Relaxed structures: P63mc InN(10-10) on Cm AlGa3N4(010) [wurtzite (11-20)]

3 cells of InN(10-10) on 1 of AlGa3N4(010), with [0001] along [001]; the film is strained by −3.3% and −4.3% in the plane and +3.7% along its normal. The learned potential PET-MAD placed the film on the substrate, for up to three pairs of terminations. DFT then relaxed up to 6 Å on each side of the interface, with the rest of the substrate held and the rest of the film rigid, and the same atoms of each slab alone.

The strained slab of P63mc InN(10-10) alone (48 In and 48 N atoms), relaxed in r2SCAN+rVV10:
96
Lattice="5.4754 0 0 0.0009 10.2742 0 0 0 38.4" pbc="T T F"
N 3.19 2.166 7.463
N 3.19 5.591 7.463
N 3.191 9.016 7.463
In 1.165 2.166 7.733
In 1.165 5.591 7.733
In 1.165 9.016 7.733
In 3.724 0.454 8.558
In 3.724 3.879 8.558
In 3.725 7.303 8.558
N 0.372 0.454 8.658
N 0.373 3.878 8.659
N 0.373 7.303 8.658
In 1.01 0.454 10.736
N 3.141 0.455 10.676
In 1.01 3.879 10.736
N 3.142 3.879 10.676
In 1.011 7.304 10.736
N 3.142 7.304 10.676
N 0.387 2.167 11.825
In 3.721 2.167 11.797
N 0.387 5.591 11.825
In 3.721 5.592 11.797
N 0.387 9.016 11.825
In 3.721 9.017 11.797
In 0.993 2.166 13.873
N 3.132 2.168 13.862
In 0.993 5.59 13.873
N 3.132 5.593 13.862
In 0.994 9.015 13.873
N 3.132 9.018 13.862
N 0.394 0.455 14.996
In 3.73 0.454 14.986
N 0.394 3.88 14.996
In 3.731 3.879 14.986
N 0.395 7.305 14.996
In 3.731 7.304 14.986
N 3.131 0.456 17.041
N 3.132 3.881 17.041
N 3.132 7.305 17.041
In 0.993 0.453 17.052
In 0.993 3.878 17.052
In 0.993 7.303 17.052
N 0.394 2.167 18.175
In 3.73 2.167 18.165
N 0.394 5.592 18.175
In 3.731 5.592 18.165
N 0.395 9.017 18.175
In 3.731 9.016 18.165
In 0.993 2.166 20.231
N 3.132 2.168 20.22
In 0.993 5.59 20.231
N 3.132 5.593 20.22
In 0.994 9.015 20.231
N 3.132 9.018 20.22
In 3.73 0.454 21.344
In 3.731 3.879 21.344
In 3.731 7.304 21.344
N 0.394 0.455 21.354
N 0.394 3.88 21.354
N 0.395 7.305 21.354
In 0.993 0.453 23.41
N 3.131 0.456 23.399
In 0.993 3.878 23.41
N 3.132 3.881 23.399
In 0.993 7.303 23.41
N 3.132 7.305 23.399
N 0.394 2.167 24.533
In 3.73 2.167 24.523
N 0.394 5.592 24.533
In 3.731 5.592 24.523
N 0.395 9.017 24.533
In 3.731 9.016 24.523
In 0.979 2.163 26.598
N 3.119 2.164 26.571
In 0.98 5.588 26.598
N 3.119 5.589 26.571
In 0.98 9.013 26.598
N 3.12 9.013 26.571
In 3.746 0.451 27.647
In 3.747 3.876 27.647
In 3.747 7.301 27.647
N 0.401 0.451 27.724
N 0.402 3.876 27.724
N 0.402 7.301 27.724
N 3.108 0.448 29.732
N 3.108 3.872 29.732
N 3.108 7.297 29.732
In 0.987 0.447 29.838
In 0.987 3.871 29.838
In 0.988 7.296 29.838
In 3.917 2.16 30.621
In 3.918 5.585 30.621
In 3.918 9.01 30.621
N 0.451 2.158 30.937
N 0.451 5.583 30.937
N 0.451 9.008 30.937
